Relaxed surfaces of Ta8N13 (C2/m)

Miller indices refer to the conventional cell with roughly a = 10.2 Å, b = 3.9 Å, c = 27.0 Å, beta = 92.0°. A slab's termination, or an adsorbate's site, needn't be the most stable one. Unless it was free, the lattice is the bulk crystal's, which may come from another functional.

A (20-7) slab (104 N and 64 Ta atoms), relaxed in r2SCAN:
168
Lattice="3.9021 0 0 -1.9511 43.1018 0 0 0 29.5668" pbc="T T F"
N 0 9.655 7.49
N 1.951 7.257 7.764
N 0 5.141 7.977
Ta 0 7.901 8.045
Ta 1.951 5.41 8.233
N 0 12.92 8.361
N 1.951 15.336 8.516
Ta 0 11.003 8.857
Ta 1.951 13.503 8.861
N 1.951 27.128 9.028
N 1.951 11.19 9.267
N 1.951 18.744 9.448
N 1.951 2.206 9.576
N 0 24.709 9.689
N 1.951 30.44 9.747
N 0 32.971 9.691
Ta 1.951 16.734 9.799
N 0 8.018 9.957
Ta 0 19.251 10.018
N 0 21.16 9.968
Ta 1.951 25.475 9.95
Ta 0 31.099 10.095
N 1.951 5.642 10.183
N 0 16.972 10.193
N 0 36.765 10.215
N 1.951 42.902 10.24
Ta 1.951 28.412 10.413
Ta 1.951 0.526 10.506
Ta 0 34.634 10.607
Ta 0 22.94 10.677
Ta 0 6.029 10.786
N 1.951 13.433 10.816
Ta 1.951 37.222 10.812
N 0 28.836 10.871
N 1.951 35.022 10.943
N 0 10.876 11.03
Ta 1.951 3.376 11.067
N 1.951 23.381 11.111
N 0 4.009 11.246
N 1.951 39.188 11.175
Ta 1.951 11.407 11.356
Ta 1.951 41.15 11.369
N 1.951 26.49 11.57
N 0 41.64 11.652
Ta 0 8.829 11.817
N 1.951 16.285 11.884
N 0 18.918 11.952
N 0 31.281 12.035
N 1.951 1.652 12.109
N 1.951 9.344 12.083
Ta 0 16.785 12.303
N 0 6.813 12.617
Ta 1.951 14.141 12.666
N 0 22.512 12.731
N 0 34.407 12.658
N 1.951 36.997 12.748
N 1.951 28.903 12.814
N 0 14.72 12.871
Ta 0 29.394 12.861
Ta 0 20.43 13.13
Ta 1.951 34.926 13.089
N 1.951 4.261 13.193
Ta 1.951 23.008 13.157
N 1.951 12.154 13.311
N 1.951 20.794 13.377
N 1.951 41.017 13.372
Ta 0 4.829 13.483
Ta 1.951 26.917 13.48
Ta 1.951 38.798 13.499
Ta 0 32.355 13.632
N 1.951 24.855 13.757
N 1.951 32.949 13.811
Ta 0 41.467 13.824
N 0 9.727 13.914
N 0 39.18 13.852
Ta 1.951 2.241 14.023
N 0 27.428 13.98
Ta 1.951 10.146 14.166
N 0 17.234 14.246
N 1.951 0.207 14.321
N 0 2.795 14.429
Ta 0 7.556 14.549
N 0 30.579 14.552
N 1.951 8.063 14.806
N 1.951 14.81 14.761
Ta 0 15.317 15.018
N 1.951 35.395 15.015
N 0 20.078 15.138
N 1.951 22.666 15.246
N 0 5.639 15.321
Ta 1.951 12.726 15.401
Ta 1.951 20.632 15.544
N 1.951 38.546 15.587
N 0 13.146 15.653
Ta 1.951 24.508 15.743
N 1.951 26.794 15.715
N 0 33.026 15.756
N 0 41.12 15.81
Ta 1.951 33.619 15.935
Ta 0 18.044 16.083
Ta 0 27.176 16.067
Ta 0 39.057 16.087
N 1.951 2.079 16.19
N 0 24.957 16.195
N 1.951 10.719 16.256
Ta 0 2.443 16.437
N 1.951 18.612 16.374
Ta 0 42.966 16.41
Ta 0 31.049 16.478
N 0 8.153 16.696
Ta 1.951 36.58 16.706
N 0 0.361 16.836
N 0 28.977 16.819
N 0 37.071 16.753
Ta 1.951 8.732 16.9
N 0 16.06 16.95
N 1.951 31.567 16.909
Ta 0 6.088 17.264
N 1.951 13.528 17.484
N 1.951 21.221 17.458
N 1.951 34.693 17.532
N 0 3.954 17.615
N 1.951 6.588 17.682
Ta 0 14.044 17.75
N 1.951 24.335 17.915
N 0 39.484 17.996
Ta 1.951 11.465 18.211
Ta 0 24.824 18.197
N 0 18.864 18.321
N 0 26.786 18.392
N 0 11.997 18.536
Ta 1.951 19.497 18.5
N 0 42.593 18.456
N 0 30.953 18.624
N 1.951 37.138 18.695
N 1.951 9.44 18.75
Ta 0 16.844 18.78
Ta 0 28.753 18.754
Ta 1.951 43.034 18.89
Ta 1.951 31.34 18.96
Ta 1.951 22.346 19.061
Ta 0 37.562 19.154
N 0 23.072 19.327
N 0 5.9 19.374
N 1.951 17.23 19.384
N 1.951 29.209 19.352
Ta 0 3.622 19.548
Ta 1.951 34.875 19.472
N 0 1.713 19.598
N 0 14.855 19.61
Ta 0 40.5 19.617
Ta 1.951 6.138 19.767
N 0 35.535 19.82
N 1.951 33.004 19.876
N 1.951 41.265 19.877
N 1.951 20.667 19.991
N 1.951 4.129 20.119
N 1.951 11.683 20.3
N 0 38.846 20.539
Ta 1.951 9.37 20.706
Ta 0 11.869 20.71
N 1.951 7.537 21.051
N 0 9.952 21.205
Ta 1.951 17.463 21.334
Ta 0 14.972 21.521
N 0 17.732 21.59
N 1.951 15.616 21.803
N 0 13.217 22.077

A (001) slab (26 N and 16 Ta atoms), relaxed in r2SCAN:
42
Lattice="3.9021 0 0 -1.9511 5.1268 0 0 0 40.4749" pbc="T T F"
N 0 2.502 7.36
Ta 1.951 2.945 7.724
N 1.951 4.601 8.665
Ta 0 1.356 9.249
N 1.951 1.895 9.385
N 0 3.162 10.721
Ta 1.951 3.75 10.706
N 0 0.472 11.167
Ta 0 2.001 12.514
N 1.951 2.685 12.521
N 0 0.479 13.876
N 0 3.164 14.328
Ta 1.951 3.758 14.511
Ta 0 1.382 15.712
N 1.951 1.969 15.858
N 1.951 4.65 16.322
N 0 2.436 17.668
Ta 1.951 3.1 17.681
N 1.951 4.643 19.017
N 1.951 1.962 19.48
Ta 0 1.371 19.614
Ta 1.951 3.755 20.861
N 0 3.165 20.995
N 0 0.484 21.458
Ta 0 2.026 22.794
N 1.951 2.69 22.807
N 0 0.476 24.153
N 0 3.158 24.617
Ta 1.951 3.744 24.763
Ta 0 1.369 25.964
N 1.951 1.963 26.147
N 1.951 4.647 26.599
N 0 2.441 27.954
Ta 1.951 3.126 27.961
N 1.951 4.655 29.308
Ta 0 1.376 29.769
N 1.951 1.965 29.754
N 0 3.232 31.09
Ta 1.951 3.771 31.226
N 0 0.526 31.81
Ta 0 2.181 32.751
N 1.951 2.625 33.115

A (209) slab (130 N and 80 Ta atoms), relaxed in r2SCAN with the first 90 atoms held:
210
Lattice="3.9021 0 0 1.9511 54.8281 0 0 0 28.9536" pbc="T T F"
N 3.902 22.505 11.712
Ta 3.902 11.409 11.968
Ta 3.902 15.324 12.038
Ta 1.951 18.009 11.965
Ta 1.951 21.925 12.035
N 1.951 10.829 12.291
N 3.902 2.805 12.401
N 3.902 13.41 12.402
N 3.902 17.56 12.375
N 1.951 7.617 12.52
N 1.951 27.968 12.507
N 3.902 51.807 12.594
N 1.951 54.407 12.59
Ta 3.902 27.381 12.671
N 3.902 47.658 12.715
Ta 3.902 49.856 12.843
Ta 3.902 24.38 12.899
Ta 1.951 43.14 13.033
Ta 1.951 47.25 13.047
Ta 3.902 53.827 12.95
N 1.951 23.795 13.068
N 1.951 40.908 13.136
N 3.902 34.219 13.205
N 1.951 45.233 13.174
N 3.902 38.439 13.304
N 3.902 42.764 13.342
N 1.951 49.453 13.273
N 1.951 5.049 13.41
Ta 3.902 36.422 13.431
Ta 3.902 40.532 13.445
Ta 1.951 29.845 13.528
Ta 3.902 4.464 13.58
Ta 1.951 33.816 13.635
Ta 3.902 1.463 13.808
N 1.951 36.014 13.763
N 3.902 29.265 13.888
N 1.951 31.865 13.884
N 1.951 0.875 13.971
N 1.951 21.227 13.958
N 3.902 11.284 14.103
N 3.902 15.433 14.076
N 3.902 26.039 14.078
N 1.951 18.015 14.187
Ta 1.951 6.919 14.444
Ta 3.902 13.519 14.44
Ta 1.951 10.835 14.514
Ta 3.902 17.435 14.51
N 3.902 6.339 14.766
N 1.951 8.921 14.877
N 1.951 13.07 14.85
N 3.902 53.144 14.876
N 3.902 3.127 14.995
N 3.902 23.479 14.982
Ta 1.951 22.892 15.146
N 1.951 47.317 15.07
N 3.902 49.917 15.066
N 1.951 43.169 15.19
Ta 1.951 45.366 15.318
Ta 1.951 19.89 15.374
Ta 1.951 49.338 15.426
N 3.902 19.305 15.543
Ta 3.902 38.65 15.508
Ta 3.902 42.761 15.523
N 3.902 36.418 15.611
N 3.902 40.744 15.649
N 1.951 29.729 15.68
N 3.902 44.964 15.749
N 1.951 33.949 15.78
N 1.951 38.274 15.817
N 3.902 0.559 15.886
Ta 1.951 31.932 15.906
Ta 1.951 36.043 15.921
Ta 3.902 25.355 16.003
Ta 3.902 29.327 16.11
Ta 3.902 54.803 16.055
N 3.902 31.524 16.238
Ta 3.902 51.801 16.283
N 3.902 16.737 16.434
N 1.951 24.776 16.363
N 3.902 27.375 16.359
N 1.951 51.214 16.447
N 1.951 6.794 16.578
N 1.951 10.944 16.551
N 1.951 21.549 16.553
N 3.902 13.526 16.663
Ta 3.902 2.43 16.919
Ta 1.951 9.03 16.915
Ta 3.902 6.345 16.989
Ta 1.951 12.946 16.985
N 1.951 1.85 17.241
N 1.951 5.877 7.429
N 1.951 1.994 7.49
N 3.902 11.815 7.488
N 3.902 8.391 7.779
Ta 3.902 1.555 8.054
Ta 1.951 4.132 8.104
Ta 1.951 7.734 8.059
N 3.902 51.872 8.19
Ta 1.951 52.447 8.253
N 1.951 54.351 8.297
N 3.902 3.657 8.395
N 1.951 14.153 8.502
Ta 3.902 13.321 8.629
Ta 3.902 10.364 8.709
N 3.902 20.391 9.016
N 3.902 24.292 9.001
N 1.951 9.833 9.079
N 1.951 30.221 9.062
N 1.951 26.793 9.323
Ta 1.951 19.894 9.562
Ta 3.902 22.544 9.638
Ta 3.902 26.185 9.627
Ta 1.951 15.832 9.663
N 1.951 17.892 9.8
N 1.951 7.254 9.934
N 3.902 15.42 9.914
N 1.951 22.061 9.942
N 3.902 1.523 10.011
N 3.902 32.574 10.038
N 3.902 12.084 10.071
N 1.951 4.079 10.155
Ta 1.951 31.732 10.187
N 1.951 52.21 10.16
Ta 1.951 28.767 10.299
Ta 3.902 3.567 10.537
N 3.902 45.424 10.527
N 1.951 47.337 10.538
Ta 3.902 51.622 10.509
Ta 1.951 54.472 10.503
N 3.902 28.207 10.626
N 1.951 38.749 10.711
Ta 3.902 47.49 10.746
N 3.902 49.723 10.789
N 3.902 53.972 10.809
Ta 1.951 9.057 11.022
N 3.902 9.532 10.978
N 1.951 42.962 10.965
Ta 1.951 45.061 11.034
Ta 1.951 40.969 11.118
Ta 3.902 34.244 11.203
N 3.902 40.532 11.193
N 3.902 36.313 11.295
Ta 3.902 38.338 11.253
Ta 1.951 6.035 11.407
N 3.902 5.372 11.519
N 1.951 19.911 11.537
N 3.902 25.656 11.505
N 1.951 33.811 11.52
N 1.951 30.503 11.639
N 1.951 15.79 11.668
N 3.902 8.565 17.285
N 1.951 48.679 17.314
N 3.902 4.443 17.417
N 1.951 18.982 17.435
N 1.951 45.371 17.434
N 3.902 53.527 17.449
Ta 3.902 18.319 17.546
Ta 3.902 40.845 17.7
N 3.902 42.869 17.659
Ta 1.951 38.214 17.836
N 3.902 38.65 17.76
Ta 3.902 44.939 17.751
Ta 3.902 15.297 17.932
Ta 1.951 34.121 17.919
N 1.951 14.822 17.976
N 1.951 36.22 17.989
N 3.902 25.21 18.144
N 3.902 29.459 18.164
Ta 3.902 31.693 18.207
N 1.951 40.434 18.243
N 3.902 50.975 18.328
Ta 1.951 20.787 18.416
Ta 3.902 27.56 18.444
N 1.951 31.846 18.416
N 3.902 33.758 18.426
Ta 1.951 24.71 18.45
Ta 1.951 50.416 18.654
N 3.902 20.275 18.798
N 1.951 26.972 18.793
Ta 1.951 47.45 18.767
N 1.951 12.27 18.882
N 1.951 22.832 18.942
N 3.902 46.609 18.916
N 3.902 2.293 19.012
N 1.951 8.934 19.04
N 3.902 17.1 19.019
N 3.902 6.462 19.154
Ta 1.951 1.81 19.315
Ta 3.902 8.522 19.29
Ta 3.902 52.998 19.327
Ta 3.902 4.46 19.391
N 1.951 52.389 19.63
N 1.951 3.963 19.938
N 3.902 14.522 19.874
N 1.951 48.962 19.892
N 1.951 0.062 19.953
Ta 1.951 13.99 20.244
Ta 1.951 11.033 20.324
N 3.902 10.201 20.451
N 1.951 20.697 20.559
N 1.951 24.831 20.657
Ta 1.951 26.735 20.701
Ta 3.902 20.222 20.85
N 3.902 27.311 20.764
Ta 3.902 16.621 20.895
Ta 1.951 22.799 20.899
N 1.951 15.963 21.174
N 1.951 12.539 21.466
N 3.902 18.478 21.524
N 3.902 22.361 21.464

A (20-9) slab (104 N and 64 Ta atoms), relaxed in r2SCAN with the first 76 atoms held:
168
Lattice="3.9021 0 0 -1.9511 51.5794 0 0 0 27.5147" pbc="T T F"
N 1.951 37.388 11.491
N 0 39.973 11.463
N 1.951 7.811 11.588
N 0 44.123 11.634
Ta 1.951 2.283 11.76
Ta 0 37.959 11.83
N 0 2.775 11.945
Ta 0 41.869 11.905
N 0 15.81 12.047
N 0 31.907 12.086
Ta 1.951 44.56 12.058
Ta 1.951 48.459 12.13
N 1.951 10.822 12.171
Ta 1.951 32.487 12.267
N 1.951 42.31 12.325
N 0 18.897 12.435
N 1.951 21.507 12.374
N 0 49.062 12.449
N 1.951 46.451 12.509
N 1.951 25.649 12.558
Ta 1.951 35.471 12.616
N 0 5.557 12.713
N 1.951 0.57 12.837
Ta 1.951 19.499 12.754
Ta 1.951 23.399 12.825
N 0 36.052 12.797
N 1.951 13.604 12.939
Ta 0 26.09 12.978
Ta 0 14.096 13.124
Ta 0 29.999 13.054
N 0 23.836 13.25
N 0 8.568 13.295
N 0 27.986 13.42
N 1.951 30.57 13.392
Ta 1.951 9.025 13.464
Ta 0 17.008 13.607
N 1.951 17.582 13.738
N 1.951 33.766 13.737
N 1.951 3.197 13.777
N 0 38.593 13.778
Ta 0 3.772 13.907
Ta 1.951 11.755 14.051
N 0 41.788 14.122
N 1.951 44.373 14.095
N 0 12.211 14.22
N 1.951 48.523 14.265
Ta 0 6.683 14.391
Ta 1.951 42.359 14.461
Ta 1.951 46.269 14.536
N 1.951 7.175 14.576
N 1.951 20.21 14.678
N 1.951 36.307 14.717
Ta 0 48.96 14.69
Ta 1.951 1.28 14.761
N 0 15.222 14.802
Ta 0 36.887 14.898
N 0 25.907 15.005
N 0 46.71 14.956
N 0 1.883 15.08
N 1.951 23.297 15.066
N 0 50.852 15.141
N 0 30.049 15.19
Ta 0 39.871 15.248
N 1.951 9.957 15.344
Ta 0 23.899 15.385
N 1.951 40.452 15.429
N 0 4.97 15.468
Ta 0 27.799 15.456
N 0 18.004 15.57
Ta 1.951 30.49 15.61
Ta 1.951 34.399 15.685
Ta 1.951 18.496 15.755
N 1.951 12.968 15.926
N 1.951 28.236 15.881
N 0 34.97 16.023
N 1.951 32.386 16.051
N 1.951 48.029 7.599
N 0 0.018 7.953
Ta 1.951 0.168 8.474
N 0 45.732 8.46
N 0 29.769 8.577
N 1.951 35.687 8.72
Ta 1.951 46.456 8.697
N 1.951 39.597 8.892
Ta 1.951 49.324 8.933
N 0 33.175 8.957
N 0 49.97 9.148
Ta 1.951 33.783 9.278
Ta 1.951 37.411 9.426
N 1.951 11.543 9.475
N 1.951 27.392 9.49
Ta 0 40.033 9.46
N 0 17.308 9.558
Ta 0 28.226 9.647
N 0 37.893 9.724
N 0 42.04 9.733
Ta 0 44.043 9.657
N 1.951 14.82 9.819
N 0 21.133 9.818
Ta 0 31.186 9.861
N 1.951 44.525 9.891
N 1.951 1.019 10.193
N 0 9.192 10.212
Ta 0 15.463 10.15
N 1.951 31.716 10.206
N 1.951 47.741 10.174
Ta 1.951 9.939 10.444
Ta 0 19.003 10.362
Ta 1.951 21.612 10.384
N 1.951 4.189 10.51
Ta 1.951 25.668 10.572
Ta 1.951 12.98 10.717
N 1.951 19.442 10.662
N 1.951 23.584 10.682
N 0 26.054 10.84
Ta 0 4.564 10.961
N 0 13.33 11.091
N 1.951 50.317 11.104
N 0 29.386 11.155
N 1.951 34.238 11.172
Ta 0 7.6 11.398
Ta 0 50.864 11.392
Ta 0 13.179 16.116
Ta 1.951 21.495 16.123
N 0 38.121 16.342
N 0 7.449 16.424
N 0 22.042 16.411
N 1.951 42.973 16.36
Ta 0 16.215 16.554
N 1.951 46.305 16.675
Ta 1.951 7.799 16.798
N 0 48.775 16.833
N 1.951 1.337 16.853
Ta 0 46.69 16.943
N 1.951 16.59 17.005
Ta 1.951 10.84 17.071
Ta 0 50.747 17.131
Ta 0 1.777 17.153
N 0 11.587 17.303
N 1.951 19.76 17.322
N 0 24.618 17.34
N 0 40.642 17.308
Ta 0 5.316 17.364
N 0 27.834 17.624
N 1.951 5.959 17.696
Ta 1.951 41.172 17.654
N 1.951 51.226 17.696
N 1.951 30.318 17.782
N 1.951 34.465 17.79
Ta 1.951 28.315 17.857
Ta 1.951 44.133 17.867
N 0 3.472 17.957
N 1.951 9.236 18.039
N 0 44.967 18.025
Ta 1.951 32.326 18.054
Ta 0 34.947 18.089
Ta 0 38.575 18.236
N 1.951 22.388 18.367
Ta 0 23.034 18.582
N 0 32.761 18.623
N 1.951 39.184 18.558
Ta 0 25.902 18.817
N 0 36.672 18.794
N 1.951 42.589 18.938
Ta 1.951 20.611 19.041
N 1.951 26.626 19.055
N 0 20.762 19.562
N 0 24.33 19.916

A (20-3) slab (78 N and 48 Ta atoms), relaxed in r2SCAN:
126
Lattice="3.9021 0 0 -1.9511 29.7194 0 0 0 28.9342" pbc="T T F"
N 0 19.775 7.647
N 0 1.588 7.659
N 0 5.359 8.214
N 0 23.527 8.3
Ta 0 3.275 8.544
N 1.951 11.997 8.458
Ta 0 21.478 8.537
Ta 1.951 5.766 8.839
Ta 1.951 9.946 8.813
N 1.951 7.806 8.873
N 0 10.216 8.945
Ta 1.951 24.026 8.904
N 1.951 25.936 8.862
N 1.951 3.577 9.037
Ta 0 12.469 9.03
N 0 14.38 9.013
N 1.951 21.73 9.049
Ta 0 0.388 9.13
Ta 0 18.588 9.108
N 1.951 0.156 9.603
N 1.951 18.349 9.603
N 0 2.059 10.225
N 0 20.244 10.223
Ta 1.951 26.31 10.704
Ta 1.951 2.211 10.803
N 1.951 5.844 10.783
N 1.951 10.034 10.774
Ta 0 14.831 10.831
Ta 1.951 20.475 10.806
N 1.951 24.222 10.834
Ta 1.951 7.793 10.904
N 0 16.957 10.915
N 1.951 28.525 10.891
N 0 12.455 11.006
N 0 8.181 11.275
Ta 0 10.296 11.296
N 1.951 15.143 11.34
N 0 26.673 11.263
Ta 1.951 17.249 11.522
Ta 0 28.73 11.484
N 1.951 3.571 12.114
N 1.951 21.831 12.093
N 1.951 0.944 12.326
N 1.951 19.187 12.316
Ta 1.951 23.786 12.797
Ta 1.951 5.433 12.865
N 1.951 25.862 13.034
N 1.951 7.599 13.059
Ta 0 12.33 13.147
N 0 14.47 13.082
N 0 5.771 13.419
N 0 10.17 13.363
N 0 24.023 13.412
Ta 0 8.082 13.462
N 1.951 12.614 13.539
Ta 1.951 14.804 13.505
N 1.951 16.849 13.505
Ta 0 26.255 13.499
N 0 28.273 13.492
Ta 1.951 20.54 13.735
Ta 1.951 2.269 13.762
N 0 2.452 14.3
N 0 20.711 14.268
N 1.951 22.608 14.635
N 1.951 4.348 14.666
Ta 0 4.519 15.199
Ta 0 22.79 15.172
N 0 8.21 15.43
Ta 0 10.255 15.429
N 0 12.445 15.395
N 0 26.506 15.442
Ta 0 28.523 15.435
N 1.951 1.036 15.522
Ta 1.951 16.977 15.472
N 1.951 19.289 15.515
N 1.951 14.889 15.572
Ta 1.951 12.729 15.788
N 1.951 10.589 15.852
N 0 17.46 15.875
N 1.951 28.917 15.9
Ta 0 1.273 16.138
Ta 0 19.626 16.069
N 0 5.873 16.618
N 0 24.116 16.608
N 0 3.228 16.841
N 0 21.488 16.82
Ta 0 7.81 17.412
Ta 0 26.049 17.45
N 0 9.916 17.594
Ta 1.951 14.764 17.638
N 1.951 16.878 17.659
N 0 28.105 17.672
N 1.951 12.604 17.928
N 1.951 8.102 18.019
Ta 0 17.267 18.03
N 1.951 26.254 18.044
N 0 0.837 18.1
Ta 0 4.584 18.129
Ta 1.951 10.228 18.103
Ta 0 22.848 18.131
N 0 15.025 18.161
N 0 19.216 18.151
Ta 1.951 28.469 18.231
N 1.951 4.815 18.712
N 1.951 23 18.709
N 0 6.71 19.331
N 0 24.903 19.331
Ta 1.951 6.472 19.826
Ta 1.951 24.671 19.804
N 0 3.33 19.886
N 1.951 10.679 19.921
Ta 1.951 12.59 19.904
N 0 21.482 19.897
Ta 0 1.033 20.03
N 1.951 14.844 19.99
Ta 0 15.113 20.121
N 0 17.253 20.061
Ta 0 19.293 20.095
N 1.951 28.843 20.073
Ta 1.951 3.582 20.397
Ta 1.951 21.784 20.391
N 0 13.062 20.476
N 1.951 1.532 20.634
N 1.951 19.701 20.721
N 1.951 5.284 21.287
N 1.951 23.471 21.275

A (20-5) slab (78 N and 48 Ta atoms), relaxed in r2SCAN with the first 48 atoms held:
126
Lattice="3.9021 0 0 -1.9511 35.572 0 0 0 26.5181" pbc="T T F"
N 1.951 9.337 11.182
Ta 1.951 0.846 11.265
N 0 18.333 11.321
N 0 6.966 11.382
Ta 1.951 24.453 11.437
N 1.951 15.962 11.52
N 1.951 3.079 11.673
N 0 1.143 11.797
Ta 0 16.378 11.843
Ta 1.951 13.866 12.036
N 0 32.735 12.085
Ta 0 3.371 12.208
N 0 14.252 12.332
N 1.951 30.273 12.306
N 1.951 26.133 12.42
N 0 21.167 12.605
N 1.951 11.767 12.739
Ta 1.951 28.165 12.666
Ta 0 30.774 12.651
N 0 9.198 13.057
Ta 1.951 21.648 13.088
N 0 5.045 13.199
Ta 0 19.015 13.166
N 0 28.61 13.158
N 1.951 23.678 13.319
N 1.951 0.113 13.36
Ta 0 7.075 13.43
Ta 1.951 9.708 13.352
N 1.951 19.525 13.461
N 0 16.956 13.779
Ta 0 0.558 13.852
N 1.951 7.556 13.913
Ta 0 33.521 13.867
N 0 2.59 14.098
N 1.951 14.471 14.186
N 1.951 34.022 14.212
Ta 1.951 25.352 14.31
N 0 31.56 14.433
Ta 0 14.857 14.483
Ta 1.951 12.346 14.675
N 1.951 27.58 14.721
N 0 25.644 14.845
N 0 12.761 14.998
Ta 0 4.27 15.081
N 1.951 21.757 15.137
N 1.951 10.39 15.197
N 0 19.386 15.336
Ta 0 27.877 15.253
N 0 33.376 7.365
N 1.951 14.951 7.637
Ta 1.951 33.397 7.685
N 0 12.533 7.762
N 1.951 35.366 7.832
N 1.951 10.514 7.919
Ta 1.951 13.166 8.082
Ta 0 10.65 8.218
N 0 26.881 8.271
N 1.951 29.311 8.251
Ta 0 35.526 8.404
N 0 23.115 8.583
Ta 1.951 27.396 8.738
N 1.951 17.947 8.868
N 0 8.166 9.032
N 1.951 5.641 9.13
Ta 0 24.903 9.111
N 1.951 1.745 9.238
Ta 1.951 16.005 9.246
N 0 20.334 9.33
Ta 0 18.488 9.376
N 1.951 25.379 9.484
N 1.951 32.619 9.488
Ta 0 6.311 9.56
N 0 16.146 9.705
Ta 1.951 3.678 9.784
N 1.951 13.345 10.007
Ta 1.951 30.005 9.95
N 0 4.048 10.146
N 0 11 10.176
Ta 0 22.024 10.17
Ta 0 32.688 10.154
N 0 34.806 10.199
N 0 30.689 10.308
N 1.951 28.15 10.592
Ta 1.951 11.386 10.765
Ta 0 8.861 10.857
N 1.951 22.29 10.963
N 0 24.344 11.022
N 1.951 4.379 15.496
N 0 6.433 15.555
Ta 1.951 19.862 15.661
Ta 0 17.337 15.754
N 0 0.573 15.926
N 0 33.606 16.21
Ta 1.951 6.699 16.348
N 1.951 17.723 16.342
N 0 29.489 16.319
N 1.951 24.675 16.372
Ta 0 31.607 16.364
N 0 15.378 16.511
Ta 1.951 34.29 16.568
Ta 0 25.045 16.734
N 1.951 12.577 16.813
N 0 3.344 17.034
Ta 1.951 22.412 16.958
N 1.951 31.676 17.03
Ta 1.951 10.235 17.142
N 1.951 8.389 17.188
Ta 0 12.718 17.272
N 0 26.978 17.28
Ta 1.951 3.82 17.407
N 0 23.082 17.388
N 1.951 20.557 17.486
N 0 10.776 17.65
Ta 0 1.327 17.78
N 1.951 5.608 17.935
Ta 0 28.77 18.114
N 1.951 1.842 18.247
Ta 1.951 18.073 18.301
N 1.951 34.984 18.267
Ta 0 15.557 18.437
N 0 18.209 18.6
N 1.951 28.929 18.686
N 1.951 16.19 18.756
Ta 1.951 30.898 18.833
N 0 13.772 18.881
N 0 30.92 19.154

A (20-1) slab (78 N and 48 Ta atoms), relaxed in r2SCAN:
126
Lattice="3.9021 0 0 -1.9511 26.6718 0 0 0 31.5315" pbc="T T F"
N 0 7.973 7.454
N 0 4.958 7.826
Ta 0 9.647 8.388
N 1.951 9.863 8.724
Ta 0 6.632 8.76
N 0 11.778 8.793
N 1.951 24.375 8.768
Ta 0 3.637 9.132
N 1.951 21.394 9.159
N 1.951 3.307 9.523
Ta 1.951 11.93 9.456
N 1.951 6.744 9.686
Ta 1.951 25.994 9.682
N 1.951 13.915 10.046
N 0 26.397 9.961
N 0 8.7 10.136
Ta 1.951 23.037 10.135
N 0 1.57 10.191
Ta 1.951 8.558 10.545
Ta 1.951 20.065 10.462
N 0 4.946 10.593
Ta 1.951 1.631 10.834
N 0 19.763 10.84
Ta 1.951 15.676 10.886
N 0 23.173 11.039
Ta 1.951 4.902 11.194
N 1.951 11.013 11.245
N 0 16.159 11.16
N 1.951 25.099 11.424
N 1.951 17.984 11.454
N 1.951 21.401 11.902
Ta 1.951 13.016 11.98
Ta 0 25.155 11.99
Ta 0 18.091 12.112
N 1.951 3.207 12.244
N 1.951 8.363 12.488
N 0 13.209 12.464
Ta 0 21.456 12.481
N 1.951 0.478 12.571
N 1.951 15.092 12.745
N 1.951 5.751 12.904
Ta 1.951 10.309 13.104
Ta 0 15.161 13.309
N 0 19.706 13.52
N 0 10.401 13.691
N 0 17.081 13.919
N 0 24.858 13.88
Ta 1.951 4.029 14.022
N 1.951 12.248 14.089
N 0 22.232 14.231
Ta 1.951 7.3 14.252
Ta 1.951 0.155 14.474
Ta 0 12.409 14.491
N 0 3.961 14.608
N 0 7.385 14.928
N 0 0.36 15.062
N 1.951 9.214 15.149
N 0 14.55 15.16
N 1.951 2.217 15.275
Ta 0 20.457 15.287
N 1.951 5.633 15.605
Ta 0 23.748 15.615
Ta 0 9.437 15.672
Ta 0 2.298 15.916
Ta 0 16.609 15.86
N 1.951 20.414 15.926
Ta 0 5.59 16.245
N 1.951 23.83 16.257
N 0 11.496 16.371
N 1.951 16.832 16.383
N 0 25.687 16.469
N 0 18.662 16.604
N 0 22.086 16.924
Ta 0 13.637 17.04
Ta 1.951 25.891 17.057
N 0 3.814 17.301
Ta 1.951 18.746 17.279
N 1.951 13.798 17.443
Ta 1.951 22.017 17.51
N 0 8.966 17.612
N 0 1.189 17.651
N 0 15.645 17.84
N 0 6.34 18.011
Ta 0 10.885 18.222
Ta 1.951 15.738 18.427
N 1.951 20.295 18.627
N 1.951 10.954 18.787
N 1.951 17.683 19.043
N 1.951 25.568 18.96
Ta 0 4.59 19.051
N 0 12.838 19.068
N 1.951 22.839 19.288
Ta 0 7.956 19.419
Ta 0 0.891 19.542
N 1.951 4.645 19.63
Ta 1.951 13.031 19.551
N 1.951 0.947 20.108
N 1.951 8.062 20.078
N 1.951 15.033 20.286
Ta 1.951 21.144 20.337
N 0 9.887 20.372
N 0 2.873 20.492
Ta 1.951 10.37 20.645
N 0 6.283 20.692
Ta 1.951 24.416 20.698
N 0 21.1 20.939
Ta 1.951 17.488 20.986
Ta 1.951 5.981 21.069
N 0 24.476 21.34
Ta 1.951 3.01 21.396
N 0 17.347 21.396
N 1.951 12.132 21.486
N 1.951 26.321 21.57
Ta 1.951 0.053 21.85
N 1.951 19.302 21.845
N 1.951 22.739 22.009
Ta 1.951 14.116 22.076
N 1.951 4.652 22.373
Ta 0 22.41 22.399
N 0 14.268 22.739
N 1.951 1.671 22.764
N 1.951 16.184 22.807
Ta 0 19.415 22.772
Ta 0 16.399 23.143
N 0 21.088 23.705
N 0 18.074 24.078
